Relaxed structures from a DFT study of an O vacancy near the interface of amorphous SiO2 on amorphous InGaZnO4

They can include metastable forms and reference structures, such as a clean host or a free molecule. Learned potentials proposed many of the starting structures, and made any amorphous part.

A periodic cell (Ga20In20O149Si35Zn20, charge +1, net moment 1 μB), relaxed in r2SCAN:
244
Lattice="11 0 0 0 11 0 0 0 26.3236" pbc="T T T"
O 6.872 4.506 0.036
O 4.73 10.243 0.047
O 7.6 9.921 0.15
Si 9.296 10.032 0.081
O 9.736 0.512 0.387
O 6.692 1.852 0.402
O 4.613 3.717 0.53
O 1.515 7.451 0.514
Zn 8.817 2.107 0.594
Zn 0.406 5.766 0.59
Ga 6.265 0.111 0.716
O 2.147 2.47 0.741
O 2.08 10.389 0.818
In 5.363 5.77 0.885
O 9.495 6.04 0.952
O 6.552 7.478 1.154
O 9.969 9.022 1.188
In 8.553 7.57 1.862
Ga 0.904 8.704 1.886
Zn 2.993 3.854 1.962
In 1.89 0.972 2.204
O 9.059 3.204 2.163
O 1.053 4.715 2.19
O 6.046 10.763 2.488
O 4.298 5.381 2.663
Zn 4.623 9.348 2.699
O 2.725 8.433 2.824
Ga 10.695 3.587 2.861
O 10.977 7.457 3.078
O 0.73 10.223 3.149
O 6.006 2.832 3.175
O 0.461 2.001 3.349
O 3.505 10.911 3.336
O 3.146 2.528 3.446
Zn 7.859 2.463 3.435
Zn 3.675 6.969 3.735
O 8.146 8.537 3.661
Ga 5.558 4.508 3.774
O 7.02 5.626 3.898
Zn 0.815 5.893 3.885
Zn 7.404 10.285 3.858
In 5.023 1.197 4.004
Ga 2.249 9.801 4.14
O 8.55 0.828 4.231
O 5.134 8.209 4.281
O 10.372 4.505 4.503
In 10.635 0.603 4.674
In 9.959 8.167 4.754
O 2.42 6.131 4.935
Zn 6.836 7.401 4.869
Ga 2.544 2.209 5.165
In 8.418 4.933 5.34
O 6.172 10.897 5.288
O 1.734 0.567 5.42
O 4.775 4.592 5.445
O 7.282 3.167 5.609
O 2.653 9.012 5.716
O 8.595 6.949 5.843
O 10.531 9.83 5.759
O 4.246 1.885 5.921
Zn 5.03 9.316 5.976
O 0.189 7.005 6.092
In 7.894 1.232 6.346
O 10.075 1.859 6.33
O 1.865 3.554 6.297
Zn 10.856 3.647 6.34
Ga 3.164 4.988 6.281
Ga 1.891 7.523 6.504
Ga 5.647 3.524 6.729
O 6.226 7.968 6.961
O 9.424 4.778 7.289
In 2.003 10.494 7.257
O 3.025 6.399 7.444
Ga 9.986 6.635 7.482
O 8.172 10.546 7.528
O 6.132 1.851 7.636
Zn 10.04 9.825 7.633
O 4.253 10.166 7.581
Ga 4.504 0.989 7.651
O 6.556 4.914 7.719
O 3.996 3.906 7.88
Ga 7.518 8.863 7.907
O 1.562 8.629 8.173
O 2.749 1.266 8.26
Zn 10.335 1.659 8.349
O 9.205 8.127 8.287
Ga 2.368 3.054 8.403
Zn 5.662 6.638 8.352
O 0.314 0.002 8.468
O 8.476 2.252 8.518
Ga 7.976 4.063 8.591
O 0.535 3.258 8.741
O 0.356 6.169 8.759
Ga 6.822 1.497 9.433
In 2.275 6.984 9.389
O 4.348 7.666 9.48
O 6.846 9.138 9.623
O 5.041 0.74 9.723
Ga 10.783 4.695 9.658
In 4.762 9.644 9.742
Zn 4.816 4.144 9.773
O 8.945 4.93 9.934
O 6.587 3.317 9.997
Zn 0.905 9.662 9.969
O 3.103 3.086 10.219
O 6.313 6.184 10.415
O 3.499 5.595 10.559
O 2.834 10.134 10.735
O 7.648 0.766 10.936
In 3.086 1.15 10.855
In 8.355 9.668 10.919
O 10.297 10.364 10.86
O 1.39 8.042 11.089
Ga 7.965 5.952 11.176
O 0.543 5.033 11.317
Ga 4.787 6.793 11.268
O 9.819 2.581 11.417
Zn 2.372 4.316 11.509
O 8.995 7.39 11.675
Ga 10.563 0.929 11.813
In 7.805 2.756 11.787
O 1.269 1.604 11.93
O 4.782 8.549 12.026
In 0.158 6.975 12.366
O 5.748 2.668 12.494
Zn 10.613 3.912 12.623
O 7.685 4.739 12.555
In 2.707 8.988 12.715
O 7.585 9.527 12.859
O 3.619 1.167 12.972
O 4.588 5.783 13.039
O 9.949 0.12 13.433
O 2.474 4.2 13.435
O 2.212 6.912 13.392
Si 5.092 1.525 13.495
Ga 5.782 9.199 13.522
Zn 8.56 7.965 13.584
O 5.939 0.183 13.672
Zn 7.938 0.271 13.7
O 10.277 5.578 13.665
In 6.057 4.449 13.84
O 10.446 8.469 13.752
O 1.401 10.252 13.775
In 1.861 2.008 13.929
Si 3.134 5.654 13.868
O 8.218 2.174 13.974
O 10.864 2.751 14.146
Si 10.868 9.972 14.195
O 6.684 7.771 14.415
O 4.114 9.233 14.487
O 5.14 2.669 14.669
Si 9.454 2.627 14.956
Si 9.806 5.517 15.212
O 3.506 5.647 15.442
O 9.074 4.109 15.496
O 8.716 6.723 15.452
O 6.422 5.346 15.574
Si 7.066 6.789 15.668
O 10.432 10.162 15.768
O 2.253 1.984 15.874
Si 4.089 9.669 16.069
O 9.683 1.658 16.216
O 0.085 5.676 16.163
O 5.409 10.586 16.271
O 2.763 10.472 16.482
O 7.929 10.792 16.49
Si 9.518 0.126 16.698
O 4.482 3.698 16.968
Si 3.679 5.092 16.959
Si 2.503 0.97 17.078
O 6.703 7.453 17.086
O 4.25 8.421 17.063
Si 6.532 0.173 17.259
O 6.323 1.776 17.4
O 2.189 4.887 17.569
Si 0.693 5.5 17.64
Si 4.962 2.505 17.934
O 4.531 6.075 17.929
Si 5.286 7.497 17.888
O 3.802 1.385 17.964
O 1.275 0.935 18.114
O 9.871 0.006 18.261
O 0.746 6.993 18.266
O 10.746 4.557 18.556
O 6.462 10.521 18.734
Si 0.038 0.76 19.113
O 5.704 8.083 19.345
O 5.23 3.08 19.418
O 10.498 2.181 19.646
O 2.692 8.204 19.619
Si 1.314 7.359 19.721
Si 5.883 9.604 19.929
Si 10.644 3.752 19.977
O 4.39 10.013 20.43
O 0.418 10.898 20.405
O 2.877 3.624 20.521
O 1.662 6.01 20.524
O 0.252 8.266 20.542
Si 4.488 3.735 20.685
O 9.278 4.214 20.775
O 4.875 5.31 20.807
Si 3.376 8.865 20.941
Si 1.596 4.479 21.063
O 6.793 9.747 21.245
Si 0.641 9.624 21.351
O 4.084 7.696 21.815
O 2.196 9.544 21.808
O 4.936 2.968 22.031
Si 4.894 6.325 22.062
Si 8.852 3.942 22.312
O 6.441 6.697 22.348
O 7.535 3.026 22.45
O 1.759 4.639 22.679
O 10.763 9.735 22.678
O 8.795 7.977 22.848
Si 6.749 10.33 22.779
O 6.089 0.807 22.863
Si 6.118 2.41 22.97
O 10.171 3.327 23.021
O 8.558 5.347 23.143
Si 7.768 6.799 23.231
O 8.315 10.56 23.162
O 4.243 5.507 23.324
Si 9.392 9.392 23.415
O 6.044 9.297 23.782
Si 2.784 5.008 23.869
O 5.816 2.885 24.495
Si 10.54 3.349 24.61
O 2.247 6.313 24.692
O 2.883 3.653 24.775
O 7.449 6.867 24.829
O 0.69 2.247 24.869
O 9.692 9.323 24.996
O 2.975 0.88 25.139
O 2.789 9.047 25.066
O 10.884 4.833 25.212
O 9.077 3.107 25.308
Si 2.21 2.316 25.444
In 8.673 5.22 25.604
In 6.104 8.428 25.611
Si 2.691 7.526 25.676
Si 3.122 10.426 25.894
Si 5.937 3.179 26.081
O 4.248 7.213 26.127

A periodic cell (Ga20In20O149Si35Zn20), relaxed in r2SCAN:
244
Lattice="11 0 0 0 11 0 0 0 26.3236" pbc="T T T"
O 6.87 4.51 0.037
O 4.737 10.255 0.015
Si 9.279 10.024 0.091
O 7.585 9.922 0.153
O 9.721 0.511 0.358
O 6.687 1.855 0.398
O 4.608 3.725 0.516
O 1.505 7.462 0.512
Zn 8.812 2.107 0.613
Zn 0.402 5.768 0.599
Ga 6.257 0.118 0.718
O 2.155 2.484 0.733
O 2.096 10.415 0.808
In 5.353 5.772 0.884
O 9.491 6.046 0.948
O 6.554 7.471 1.146
O 9.951 9.027 1.208
In 8.548 7.56 1.883
Ga 0.896 8.691 1.909
Zn 2.978 3.862 1.976
In 1.898 0.981 2.203
O 9.034 3.208 2.174
O 1.039 4.716 2.192
O 6.045 10.754 2.483
O 4.291 5.377 2.66
Zn 4.625 9.342 2.718
O 2.712 8.431 2.826
Ga 10.676 3.588 2.864
O 10.961 7.444 3.083
O 0.731 10.22 3.137
O 5.991 2.83 3.156
O 0.43 1.986 3.309
O 3.51 10.907 3.325
O 3.124 2.521 3.442
Zn 7.849 2.479 3.479
Zn 3.662 6.966 3.74
O 8.14 8.533 3.672
Ga 5.556 4.504 3.772
O 7.017 5.624 3.904
Zn 0.798 5.884 3.914
Zn 7.4 10.281 3.869
In 5.027 1.191 4.005
Ga 2.246 9.815 4.146
O 8.55 0.819 4.237
O 5.128 8.192 4.275
O 10.356 4.504 4.502
In 10.639 0.598 4.662
In 9.954 8.164 4.768
O 2.419 6.118 4.934
Zn 6.828 7.394 4.889
Ga 2.556 2.203 5.179
O 6.154 10.874 5.277
O 1.746 0.553 5.394
O 4.77 4.578 5.439
In 8.4 4.936 5.377
O 7.292 3.147 5.565
O 2.66 9.002 5.708
O 8.595 6.953 5.85
O 10.569 9.822 5.753
O 4.259 1.883 5.911
Zn 5.025 9.304 5.979
O 0.195 6.995 6.09
O 10.112 1.852 6.315
O 1.868 3.556 6.282
Zn 10.868 3.647 6.341
Ga 3.166 4.98 6.288
In 7.93 1.24 6.361
Ga 1.895 7.522 6.514
Ga 5.645 3.514 6.729
O 6.225 7.948 6.951
O 9.452 4.774 7.285
In 2.005 10.487 7.253
O 3.027 6.393 7.443
Ga 10.01 6.623 7.499
O 8.187 10.508 7.473
O 6.141 1.835 7.606
O 6.603 4.922 7.642
Zn 10.054 9.812 7.629
O 4.251 10.149 7.58
Ga 4.509 0.972 7.661
O 4.01 3.903 7.891
Ga 7.526 8.84 7.893
O 2.745 1.269 8.197
O 1.569 8.62 8.168
O 9.22 8.117 8.283
Zn 10.358 1.657 8.354
Ga 2.389 3.04 8.436
Zn 5.681 6.616 8.368
O 8.494 2.24 8.454
O 0.319 10.991 8.466
Ga 7.973 4.051 8.596
O 0.553 3.254 8.749
O 0.378 6.158 8.764
Ga 6.824 1.494 9.404
In 2.293 6.978 9.399
O 4.361 7.647 9.483
O 6.858 9.12 9.605
O 5.037 0.735 9.688
Ga 10.789 4.688 9.665
Zn 4.832 4.112 9.828
In 4.773 9.629 9.752
O 6.624 3.329 9.914
O 8.954 4.927 9.923
Zn 0.931 9.68 9.991
O 3.12 3.058 10.235
O 6.315 6.152 10.411
O 3.503 5.575 10.572
O 2.852 10.147 10.747
O 7.679 0.736 10.847
In 8.379 9.681 10.892
O 10.331 10.371 10.887
In 3.156 1.155 10.977
O 1.397 8.036 11.084
Ga 7.955 5.893 11.212
O 0.544 5.015 11.326
Ga 4.801 6.759 11.3
O 9.785 2.554 11.425
Zn 2.367 4.296 11.523
O 8.999 7.342 11.673
In 7.75 2.701 11.794
Ga 10.593 0.937 11.857
O 1.291 1.636 11.975
O 4.793 8.54 12.011
O 5.724 2.56 12.342
In 0.158 6.968 12.366
Zn 10.563 3.9 12.612
O 7.646 4.684 12.575
In 2.721 8.977 12.722
O 7.611 9.528 12.821
O 3.622 1.155 13.058
O 4.608 5.76 13.054
O 2.224 6.909 13.38
O 9.952 0.109 13.456
Si 5.13 1.581 13.527
O 2.487 4.209 13.452
Ga 5.796 9.237 13.494
O 5.956 0.18 13.637
Zn 8.546 7.954 13.556
Zn 7.934 0.258 13.73
O 10.271 5.565 13.662
O 10.431 8.45 13.757
O 1.397 10.205 13.768
In 5.999 4.263 13.896
Si 3.156 5.664 13.874
In 1.914 2.082 13.99
O 8.226 2.159 14.001
O 10.867 2.754 14.137
Si 10.869 9.949 14.2
O 6.682 7.805 14.392
O 4.13 9.237 14.476
O 5.129 2.574 14.777
Si 9.471 2.622 14.963
Si 9.785 5.517 15.205
O 8.688 6.715 15.433
O 9.084 4.1 15.517
O 6.386 5.357 15.531
O 3.479 5.682 15.459
Si 7.033 6.788 15.624
O 10.443 10.143 15.779
O 2.049 2.03 15.979
Si 4.106 9.717 16.04
O 9.725 1.658 16.227
O 0.06 5.717 16.16
O 5.437 10.612 16.256
O 2.78 10.538 16.413
O 7.948 10.817 16.494
Si 9.541 0.128 16.699
O 4.464 3.767 17.038
Si 3.658 5.142 16.979
O 6.678 7.465 17.046
Si 2.487 0.989 17.098
O 4.24 8.493 17.071
Si 6.546 0.214 17.247
O 6.349 1.813 17.415
O 2.163 4.938 17.584
Si 0.666 5.541 17.634
O 3.821 1.408 17.925
Si 4.973 2.535 17.916
O 4.49 6.147 17.943
Si 5.278 7.545 17.865
O 1.355 0.822 18.237
O 9.894 0.005 18.265
O 0.715 7.033 18.272
O 10.72 4.601 18.557
O 6.474 10.558 18.727
Si 0.045 0.746 19.144
O 5.72 8.116 19.325
O 5.236 3.056 19.433
O 10.531 2.201 19.608
O 2.684 8.237 19.605
Si 1.313 7.383 19.716
Si 5.895 9.633 19.91
Si 10.648 3.769 19.959
O 4.402 10.037 20.421
O 2.876 3.629 20.526
O 1.678 6.029 20.507
O 0.315 10.921 20.493
O 0.261 8.278 20.563
Si 4.491 3.728 20.681
O 9.281 4.205 20.774
O 4.875 5.306 20.801
Si 3.382 8.892 20.921
Si 1.599 4.5 21.048
O 6.804 9.764 21.233
Si 0.637 9.631 21.385
O 4.084 7.71 21.789
O 2.208 9.583 21.792
O 4.932 2.97 22.038
Si 4.887 6.336 22.043
Si 8.853 3.939 22.308
O 6.436 6.701 22.334
O 7.536 3.025 22.444
O 1.749 4.668 22.666
O 10.803 9.68 22.745
O 8.792 7.966 22.843
Si 6.771 10.331 22.77
O 6.108 0.807 22.869
Si 6.12 2.411 22.969
O 10.167 3.327 23.027
O 8.55 5.344 23.136
O 8.342 10.552 23.145
Si 7.758 6.794 23.224
O 4.232 5.53 23.312
Si 9.397 9.37 23.43
O 6.072 9.293 23.772
Si 2.775 5.028 23.858
O 5.821 2.891 24.492
Si 10.538 3.354 24.616
O 2.24 6.33 24.689
O 2.877 3.67 24.759
O 7.435 6.86 24.82
O 0.692 2.257 24.87
O 9.658 9.286 25.016
O 2.981 0.898 25.121
O 2.784 9.06 25.061
O 10.881 4.842 25.21
O 9.079 3.11 25.322
Si 2.215 2.332 25.438
In 8.667 5.224 25.605
In 6.105 8.434 25.611
Si 2.683 7.541 25.677
Si 3.127 10.444 25.882
Si 5.936 3.184 26.08
O 4.241 7.224 26.129

A periodic cell (Ga20In20O149Si35Zn20, charge +1, net moment 1 μB), relaxed in r2SCAN:
244
Lattice="11 0 0 0 11 0 0 0 26.3236" pbc="T T T"
O 6.867 4.504 0.038
Si 9.296 10.033 0.083
O 4.721 10.237 0.071
O 7.599 9.918 0.15
O 9.73 0.512 0.399
O 6.686 1.85 0.399
O 4.61 3.715 0.538
O 1.516 7.443 0.521
Zn 8.812 2.108 0.6
Zn 0.405 5.761 0.596
Ga 6.265 0.109 0.72
O 2.142 2.461 0.75
O 2.068 10.379 0.825
In 5.365 5.768 0.892
O 9.494 6.037 0.96
O 6.553 7.477 1.162
O 9.971 9.019 1.187
In 8.556 7.571 1.869
Ga 0.908 8.707 1.887
Zn 2.999 3.848 1.964
In 1.89 0.966 2.214
O 9.068 3.198 2.173
O 1.058 4.71 2.195
O 6.056 10.765 2.495
O 4.306 5.377 2.671
Zn 4.629 9.348 2.694
O 2.727 8.431 2.827
Ga 10.702 3.582 2.872
O 10.982 7.457 3.082
O 6.02 2.831 3.182
O 0.736 10.224 3.157
O 3.51 10.908 3.338
O 0.473 2.001 3.37
Zn 7.871 2.455 3.446
O 3.161 2.526 3.452
Zn 3.683 6.968 3.736
O 8.155 8.534 3.672
Ga 5.568 4.506 3.78
O 7.031 5.624 3.905
Zn 0.823 5.892 3.882
Zn 7.409 10.281 3.869
In 5.03 1.195 4.004
Ga 2.256 9.795 4.145
O 8.56 0.82 4.243
O 5.141 8.209 4.274
O 10.379 4.507 4.511
In 10.645 0.598 4.69
In 9.967 8.159 4.765
O 2.426 6.133 4.937
Zn 6.84 7.398 4.872
Ga 2.56 2.209 5.171
O 6.171 10.896 5.295
O 1.753 0.569 5.431
In 8.425 4.934 5.35
O 4.787 4.595 5.45
O 7.29 3.165 5.62
O 2.68 9.008 5.72
O 10.584 9.813 5.761
O 4.266 1.89 5.931
O 8.601 6.95 5.86
Zn 5.028 9.313 5.973
O 0.194 6.994 6.107
O 10.075 1.866 6.333
O 1.877 3.552 6.301
Zn 10.868 3.65 6.347
Ga 3.174 4.989 6.281
In 7.894 1.232 6.357
Ga 1.898 7.521 6.503
Ga 5.656 3.52 6.737
O 6.23 7.962 6.948
O 9.425 4.768 7.298
In 2.038 10.494 7.26
O 3.026 6.395 7.446
Ga 9.999 6.624 7.505
O 8.218 10.52 7.473
Zn 10.079 9.809 7.634
O 4.273 10.173 7.593
Ga 4.538 0.992 7.658
O 6.156 1.857 7.673
O 6.563 4.908 7.732
O 4.006 3.906 7.881
Ga 7.534 8.861 7.87
O 1.567 8.625 8.172
O 2.787 1.268 8.289
Zn 10.351 1.654 8.336
O 9.213 8.122 8.306
O 0.348 0.011 8.448
Ga 2.379 3.057 8.405
Zn 5.675 6.648 8.357
O 8.491 2.233 8.562
Ga 7.988 4.053 8.596
O 0.545 3.253 8.735
O 0.356 6.15 8.78
In 2.278 6.971 9.39
Ga 6.853 1.497 9.51
O 4.346 7.68 9.473
O 6.86 9.178 9.579
Ga 10.793 4.668 9.693
O 5.086 0.735 9.767
Zn 4.832 4.147 9.76
In 4.779 9.646 9.759
O 8.948 4.927 9.947
O 6.605 3.331 10.016
Zn 0.928 9.657 9.95
O 3.111 3.096 10.221
O 6.335 6.241 10.39
O 3.541 5.595 10.541
O 2.839 10.136 10.734
In 3.089 1.156 10.824
O 10.284 10.35 10.775
In 8.399 9.55 10.879
O 7.727 0.8 11.044
O 1.399 8.047 11.087
Ga 7.971 5.98 11.163
O 0.601 5.039 11.313
Ga 4.799 6.814 11.262
O 9.878 2.658 11.403
Zn 2.455 4.324 11.545
Ga 10.503 0.94 11.694
O 9.02 7.408 11.653
In 7.862 2.877 11.794
O 1.245 1.512 11.885
O 4.787 8.574 12.015
In 0.183 6.959 12.363
O 5.75 2.687 12.485
O 7.632 4.827 12.569
Zn 10.854 3.863 12.683
In 2.712 9.014 12.702
O 7.562 9.484 12.791
O 3.615 1.153 12.941
O 4.573 5.857 13.043
O 9.928 0.116 13.337
Zn 7.901 0.336 13.362
O 2.428 4.313 13.438
O 2.203 7.012 13.431
Si 5.081 1.536 13.472
Ga 5.777 9.221 13.522
O 5.934 0.189 13.628
O 10.313 5.552 13.646
Zn 8.55 7.969 13.589
O 10.449 8.479 13.714
In 5.996 4.474 13.833
O 1.367 10.312 13.813
In 1.743 1.569 13.94
O 8.227 2.188 13.904
Si 3.112 5.727 13.878
O 10.893 2.66 14.172
Si 10.803 9.988 14.162
O 6.674 7.826 14.46
O 4.089 9.276 14.476
O 5.143 2.666 14.656
Si 9.443 2.601 14.923
Si 9.809 5.503 15.182
O 3.511 5.708 15.45
O 8.711 6.715 15.394
O 9.082 4.092 15.451
O 6.413 5.359 15.56
Si 7.065 6.796 15.67
O 10.361 10.177 15.722
O 2.304 1.905 15.818
Si 4.083 9.667 16.073
O 9.598 1.647 16.204
O 0.06 5.679 16.166
O 5.374 10.623 16.265
O 2.747 10.427 16.543
O 7.889 10.744 16.57
Si 9.462 0.118 16.698
O 4.462 3.71 16.949
Si 3.671 5.113 16.953
O 4.297 8.402 17.029
Si 2.512 0.955 17.083
O 6.739 7.413 17.121
Si 6.493 0.186 17.277
O 6.313 1.796 17.396
O 2.179 4.899 17.556
Si 0.678 5.497 17.637
Si 4.953 2.527 17.922
O 4.529 6.074 17.943
Si 5.306 7.484 17.895
O 3.8 1.398 17.967
O 1.268 0.987 18.099
O 9.891 10.995 18.242
O 0.724 6.988 18.271
O 10.742 4.545 18.557
O 6.379 10.557 18.76
Si 0.039 0.766 19.098
O 5.219 3.107 19.405
O 5.691 8.092 19.351
O 10.475 2.171 19.649
O 2.668 8.191 19.636
Si 1.284 7.355 19.729
Si 5.843 9.611 19.946
Si 10.633 3.742 19.978
O 0.445 10.897 20.38
O 2.868 3.636 20.516
O 1.619 6.009 20.543
O 0.219 8.27 20.537
O 4.352 10.002 20.462
Si 4.479 3.746 20.679
O 9.269 4.21 20.779
O 4.867 5.319 20.815
Si 3.345 8.847 20.964
Si 1.581 4.474 21.069
Si 0.617 9.628 21.342
O 6.764 9.751 21.258
O 4.063 7.685 21.838
O 2.161 9.517 21.832
O 4.928 2.972 22.021
Si 4.885 6.322 22.078
Si 8.844 3.94 22.316
O 6.43 6.701 22.363
O 7.525 3.026 22.458
O 1.756 4.627 22.685
O 10.721 9.77 22.653
Si 6.717 10.332 22.791
O 6.062 0.812 22.87
O 8.782 7.983 22.854
Si 6.103 2.414 22.97
O 10.162 3.325 23.027
O 8.553 5.348 23.145
Si 7.762 6.799 23.237
O 8.279 10.562 23.185
O 4.241 5.493 23.337
Si 9.371 9.404 23.416
O 6.009 9.302 23.796
Si 2.779 4.996 23.877
O 5.801 2.892 24.495
Si 10.534 3.346 24.615
O 2.244 6.303 24.7
O 2.876 3.643 24.784
O 7.448 6.868 24.837
O 0.681 2.242 24.878
O 9.696 9.334 24.993
O 2.787 9.039 25.075
O 2.967 0.871 25.15
O 10.88 4.83 25.217
O 9.071 3.106 25.315
Si 2.202 2.307 25.453
In 8.67 5.22 25.61
In 6.101 8.425 25.619
Si 2.689 7.517 25.682
Si 3.116 10.416 25.905
Si 5.931 3.178 26.082
O 4.248 7.206 26.134

A periodic cell (Ga20In20O149Si35Zn20, charge +1, net moment 1 μB), relaxed in r2SCAN:
244
Lattice="11 0 0 0 11 0 0 0 26.3236" pbc="T T T"
O 4.757 10.259 0.007
O 6.891 4.506 0.056
Si 9.282 10.024 0.088
O 7.59 9.933 0.16
O 9.735 0.516 0.296
O 6.696 1.855 0.38
O 4.615 3.737 0.507
O 1.514 7.465 0.536
Zn 8.826 2.105 0.586
Zn 0.427 5.763 0.612
Ga 6.261 0.125 0.731
O 2.153 2.482 0.737
O 2.119 10.424 0.82
In 5.389 5.772 0.931
O 9.525 6.044 0.955
O 6.624 7.445 1.143
O 9.963 9.043 1.211
In 8.605 7.553 1.926
Ga 0.892 8.689 1.939
Zn 2.976 3.867 1.996
In 1.904 0.981 2.22
O 9.042 3.198 2.15
O 1.043 4.713 2.202
O 6.043 10.756 2.49
O 4.292 5.37 2.673
Zn 4.617 9.35 2.746
O 2.691 8.431 2.848
Ga 10.674 3.584 2.867
O 5.993 2.828 3.15
O 10.92 7.442 3.091
O 0.728 10.225 3.145
O 0.43 1.986 3.315
O 3.51 10.906 3.343
O 3.126 2.517 3.447
Zn 7.854 2.476 3.466
Zn 3.65 6.962 3.75
O 8.141 8.534 3.694
Ga 5.559 4.496 3.79
O 7.019 5.619 3.908
Zn 0.775 5.885 3.935
Zn 7.397 10.28 3.88
In 5.031 1.194 4.014
O 8.549 0.82 4.235
Ga 2.237 9.825 4.169
O 5.122 8.182 4.271
O 10.342 4.499 4.502
In 10.635 0.598 4.671
In 9.944 8.168 4.803
O 2.408 6.112 4.937
Zn 6.821 7.386 4.896
Ga 2.558 2.201 5.186
O 6.146 10.868 5.281
O 1.749 0.55 5.398
O 4.767 4.578 5.449
In 8.39 4.93 5.395
O 7.28 3.141 5.565
O 2.665 8.997 5.72
O 10.598 9.822 5.768
O 4.262 1.887 5.918
O 8.589 6.946 5.869
Zn 5.013 9.296 5.98
O 0.192 6.986 6.1
O 10.107 1.85 6.32
O 1.864 3.551 6.283
Zn 10.867 3.644 6.345
Ga 3.158 4.975 6.292
In 7.926 1.24 6.365
Ga 1.891 7.52 6.524
Ga 5.636 3.505 6.737
O 6.216 7.935 6.94
O 9.452 4.765 7.296
In 2 10.483 7.261
O 3.022 6.386 7.447
O 8.19 10.491 7.447
Ga 10.008 6.616 7.513
O 6.14 1.826 7.616
O 6.604 4.91 7.647
Zn 10.055 9.811 7.64
O 4.249 10.143 7.585
Ga 4.51 0.964 7.665
O 4.006 3.898 7.898
Ga 7.522 8.828 7.873
O 2.747 1.262 8.2
O 1.568 8.614 8.179
O 9.217 8.115 8.291
Zn 10.359 1.653 8.357
Ga 2.39 3.031 8.445
Zn 5.681 6.605 8.366
O 8.491 2.224 8.462
O 0.319 10.989 8.475
Ga 7.973 4.037 8.6
O 0.556 3.246 8.752
O 0.371 6.153 8.778
Ga 6.821 1.48 9.416
In 2.294 6.964 9.403
O 4.362 7.633 9.486
O 6.851 9.114 9.582
O 5.038 0.723 9.698
Ga 10.789 4.675 9.668
In 4.768 9.617 9.743
Zn 4.832 4.104 9.829
O 6.622 3.317 9.922
O 8.954 4.9 9.937
Zn 0.937 9.662 9.988
O 3.124 3.043 10.243
O 6.317 6.142 10.412
O 3.504 5.563 10.579
O 2.853 10.133 10.751
O 7.684 0.723 10.861
In 8.382 9.656 10.856
O 10.334 10.341 10.887
In 3.164 1.139 10.981
O 1.401 8.019 11.089
Ga 7.955 5.881 11.213
O 0.551 4.995 11.329
Ga 4.803 6.748 11.297
O 9.79 2.531 11.429
Zn 2.374 4.282 11.527
O 9.006 7.327 11.661
Ga 10.596 0.911 11.846
In 7.755 2.708 11.785
O 1.293 1.613 11.979
O 4.786 8.521 12.02
O 5.734 2.545 12.358
In 0.152 6.946 12.354
Zn 10.586 3.863 12.608
O 7.639 4.681 12.584
In 2.718 8.955 12.717
O 7.597 9.508 12.78
O 3.628 1.142 13.068
O 4.605 5.748 13.063
O 2.212 6.891 13.387
O 9.956 0.088 13.453
Si 5.137 1.564 13.539
O 2.486 4.191 13.461
Zn 8.544 7.955 13.531
Ga 5.796 9.221 13.489
O 5.957 0.158 13.65
Zn 7.935 0.253 13.63
O 10.251 5.535 13.642
O 10.427 8.424 13.758
O 1.4 10.178 13.78
In 5.993 4.25 13.895
Si 3.151 5.651 13.872
In 1.918 2.061 13.986
O 8.231 2.138 13.997
O 10.874 2.732 14.154
Si 10.868 9.924 14.193
O 6.71 7.802 14.395
O 4.135 9.206 14.49
O 5.136 2.555 14.793
Si 9.47 2.591 14.963
Si 9.774 5.484 15.179
O 9.09 4.069 15.533
O 6.375 5.354 15.534
O 3.465 5.678 15.464
O 8.699 6.682 15.456
Si 7.046 6.776 15.622
O 10.44 10.116 15.777
O 2.054 2.011 15.983
Si 4.109 9.691 16.047
O 0.082 5.674 16.114
O 9.71 1.632 16.242
O 5.426 10.604 16.268
O 2.778 10.507 16.432
O 7.944 10.773 16.538
Si 9.533 0.093 16.69
O 4.454 3.749 17.034
Si 3.682 5.14 16.971
O 6.695 7.461 17.047
Si 2.502 0.969 17.09
O 4.245 8.479 17.099
Si 6.539 0.19 17.259
O 6.362 1.796 17.428
O 2.184 4.966 17.616
Si 0.692 5.55 17.573
O 3.828 1.391 17.93
Si 4.978 2.516 17.897
O 4.524 6.122 17.946
Si 5.3 7.529 17.866
O 0.648 7.029 18.239
O 1.378 0.824 18.253
O 9.914 10.963 18.26
O 10.736 4.58 18.509
O 6.438 10.546 18.745
Si 0.066 0.685 19.126
O 5.732 8.08 19.339
O 5.229 3.055 19.421
O 10.516 2.159 19.599
Si 1.214 7.38 19.691
O 2.658 8.088 19.654
Si 10.46 3.715 19.806
Si 5.87 9.604 19.915
O 4.353 9.964 20.4
O 2.855 3.605 20.515
O 1.409 5.952 20.471
O 0.199 8.303 20.529
O 0.326 10.93 20.511
Si 4.505 3.7 20.681
O 9.27 4.211 20.758
O 4.799 5.29 20.829
Si 3.359 8.819 20.936
Si 1.72 4.548 21.127
O 6.759 9.761 21.246
Si 0.615 9.625 21.396
O 4.059 7.664 21.836
O 2.181 9.522 21.786
O 4.936 2.944 22.033
Si 4.904 6.316 22.078
Si 8.853 3.928 22.328
O 6.457 6.675 22.295
O 7.547 3 22.416
O 1.823 4.725 22.701
O 8.794 7.958 22.822
O 10.792 9.675 22.754
Si 6.759 10.314 22.787
O 6.101 0.795 22.902
Si 6.128 2.397 22.982
O 10.208 3.348 22.99
O 8.564 5.341 23.098
O 8.336 10.543 23.134
Si 7.765 6.787 23.213
O 4.298 5.508 23.369
Si 9.382 9.358 23.436
O 6.085 9.255 23.782
Si 2.849 5.029 23.942
O 5.846 2.924 24.484
Si 10.555 3.365 24.604
O 2.292 6.319 24.745
O 0.707 2.264 24.845
O 2.904 3.639 24.761
O 7.44 6.835 24.802
O 9.634 9.253 25.017
O 2.987 0.889 25.117
O 2.801 9.053 25.079
O 10.9 4.848 25.195
O 9.085 3.119 25.277
Si 2.22 2.311 25.451
In 8.679 5.231 25.634
In 6.135 8.431 25.644
Si 2.712 7.551 25.73
Si 3.144 10.442 25.895
Si 5.947 3.192 26.086
O 4.267 7.238 26.186
